Relaxed surfaces of ZrMoAl (Amm2)

Miller indices refer to the conventional cell with roughly a = 8.9 Å, b = 5.3 Å, c = 9.2 Å. A slab's termination, or an adsorbate's site, needn't be the most stable one. Unless it was free, the lattice is the bulk crystal's, which may come from another functional.

A (100) slab (4 Al, 4 Mo and 4 Zr atoms), relaxed in r2SCAN with the first 6 atoms held:
12
Lattice="5.281 0 0 2.6405 4.5948 0 0 0 22.2005" pbc="T T F"
Zr 5.281 3.078 9.139
Al 2.641 1.596 9.701
Zr 5.281 0.002 10.28
Mo 2.641 0.016 11.92
Mo 3.997 2.369 11.92
Mo 6.565 2.369 11.92
Al 1.314 0.858 7.485
Al 3.967 0.858 7.485
Mo 2.641 3.195 7.698
Zr 5.281 0.042 13.481
Al 2.641 1.541 14.247
Zr 5.281 3.058 14.499

A (100) slab (4 Al, 4 Mo and 4 Zr atoms), relaxed in r2SCAN with the first 6 atoms held:
12
Lattice="5.281 0 0 2.6405 4.5948 0 0 0 22.2005" pbc="T T F"
Al 1.314 0.858 6.235
Al 3.967 0.858 6.235
Mo 2.641 3.195 6.448
Zr 5.281 3.078 7.889
Al 2.641 1.596 8.451
Zr 5.281 0.002 9.03
Mo 5.281 4.559 10.638
Mo 3.986 2.298 10.727
Mo 6.576 2.298 10.727
Zr 2.641 4.534 12.251
Al 2.641 1.406 13.028
Zr 5.281 2.943 13.267

A (100) slab (4 Al, 4 Mo and 4 Zr atoms), relaxed in r2SCAN with the first 6 atoms held:
12
Lattice="5.281 0 0 2.6405 4.5948 0 0 0 22.2005" pbc="T T F"
Zr 5.281 3.058 6.451
Al 2.641 1.541 6.704
Zr 5.281 0.042 7.469
Mo 2.641 0.016 9.031
Mo 3.997 2.369 9.031
Mo 6.565 2.369 9.031
Zr 5.281 0.014 10.728
Al 2.641 1.646 11.232
Zr 5.281 3.174 11.914
Mo 2.641 3.25 13.267
Al 1.314 0.92 13.486
Al 3.967 0.92 13.486

A (100) slab with H2O added as an adsorbate (12 Al, 2 H, 12 Mo, 1 O and 12 Zr atoms), relaxed in r2SCAN with the first 18 atoms held:
39
Lattice="7.9215 4.5948 0 -7.9215 4.5948 0 0 0 22.2005" pbc="T T F"
Al -1.314 0.858 6.235
Al 1.314 0.858 6.235
Al -3.955 5.453 6.235
Al -1.326 5.453 6.235
Al 1.326 5.453 6.235
Al 3.955 5.453 6.235
Mo -2.641 3.195 6.448
Mo 2.641 3.195 6.448
Mo 0 7.79 6.448
Zr -5.281 3.078 7.889
Zr 0 3.078 7.889
Zr 5.281 3.078 7.889
Al -2.641 1.596 8.451
Al 2.641 1.596 8.451
Al 0 6.19 8.451
Zr 0 0.002 9.03
Zr -2.641 4.597 9.03
Zr 2.641 4.597 9.03
Mo -5.278 4.57 10.641
Mo -0.003 4.568 10.639
Mo 5.281 4.56 10.644
Mo -1.296 2.304 10.724
Mo 1.295 2.31 10.723
Mo -3.932 6.902 10.724
Mo -1.344 6.899 10.72
Mo 1.345 6.905 10.723
Mo 3.934 6.9 10.724
Zr 2.641 4.547 12.252
Zr -2.642 4.558 12.25
Zr -0.006 9.141 12.252
Al -5.285 6.022 13.027
Al -0.004 6.018 13.022
Al 5.277 6.018 13.028
Zr -0.003 2.958 13.251
Zr 2.641 7.55 13.251
Zr -2.639 7.555 13.346
O 4.719 3.269 15.604
H 4.556 4.225 15.64
H 3.842 2.858 15.668

A (100) slab with NH3 added as an adsorbate (12 Al, 3 H, 12 Mo, 1 N and 12 Zr atoms), relaxed in r2SCAN with the first 18 atoms held:
40
Lattice="7.9215 4.5948 0 -7.9215 4.5948 0 0 0 22.2005" pbc="T T F"
Al -1.314 0.858 6.235
Al 1.314 0.858 6.235
Al -3.955 5.453 6.235
Al -1.326 5.453 6.235
Al 1.326 5.453 6.235
Al 3.955 5.453 6.235
Mo -2.641 3.195 6.448
Mo 2.641 3.195 6.448
Mo 0 7.79 6.448
Zr -5.281 3.078 7.889
Zr 0 3.078 7.889
Zr 5.281 3.078 7.889
Al -2.641 1.596 8.451
Al 2.641 1.596 8.451
Al 0 6.19 8.451
Zr 0 0.002 9.03
Zr -2.641 4.597 9.03
Zr 2.641 4.597 9.03
Mo -5.277 4.57 10.641
Mo -0.004 4.57 10.641
Mo 5.281 4.563 10.643
Mo -1.294 2.304 10.724
Mo 1.298 2.312 10.724
Mo -3.933 6.901 10.722
Mo -1.347 6.901 10.722
Mo 1.344 6.907 10.724
Mo 3.935 6.899 10.724
Zr 2.644 4.549 12.256
Zr -2.64 4.559 12.253
Zr -0.002 9.144 12.256
Al -5.277 6.022 13.03
Al -0.002 6.021 13.03
Al 5.282 6.013 13.032
Zr -0.002 2.957 13.245
Zr 2.644 7.552 13.246
Zr -2.639 7.562 13.347
N -2.623 7.583 15.742
H 5.331 3.944 16.081
H -3.456 7.138 16.111
H -1.811 7.089 16.094

A (100) slab with NH3 added as an adsorbate (12 Al, 3 H, 12 Mo, 1 N and 12 Zr atoms), relaxed in r2SCAN with the first 18 atoms held:
40
Lattice="7.9215 4.5948 0 -7.9215 4.5948 0 0 0 22.2005" pbc="T T F"
Zr 0 3.058 6.451
Zr -2.641 7.653 6.451
Zr 2.641 7.653 6.451
Al -2.641 1.541 6.704
Al 2.641 1.541 6.704
Al 0 6.136 6.704
Zr 0 0.042 7.469
Zr -2.641 4.637 7.469
Zr 2.641 4.637 7.469
Mo -3.997 2.369 9.031
Mo -1.284 2.369 9.031
Mo 1.284 2.369 9.031
Mo 3.997 2.369 9.031
Mo -5.281 4.611 9.031
Mo 0 4.611 9.031
Mo 5.281 4.611 9.031
Mo -1.356 6.963 9.031
Mo 1.356 6.963 9.031
Zr -2.64 4.616 10.697
Zr 2.64 4.593 10.725
Zr 0.001 9.187 10.727
Al 2.632 1.619 11.217
Al -2.64 1.67 11.247
Al 0.007 6.214 11.219
Zr -5.274 3.151 11.928
Zr -0.003 3.15 11.926
Zr 5.281 3.166 11.893
Mo 2.616 3.223 13.241
Mo 0.005 7.819 13.243
Mo -2.663 3.196 13.435
Al -3.946 5.495 13.427
Al -1.336 5.479 13.425
Al -1.308 0.879 13.461
Al 1.319 0.885 13.495
Al 1.319 5.49 13.497
Al 3.947 5.459 13.457
N -2.833 3.227 15.746
H -3.826 3.231 15.957
H -2.43 2.401 16.17
H -2.421 4.044 16.179
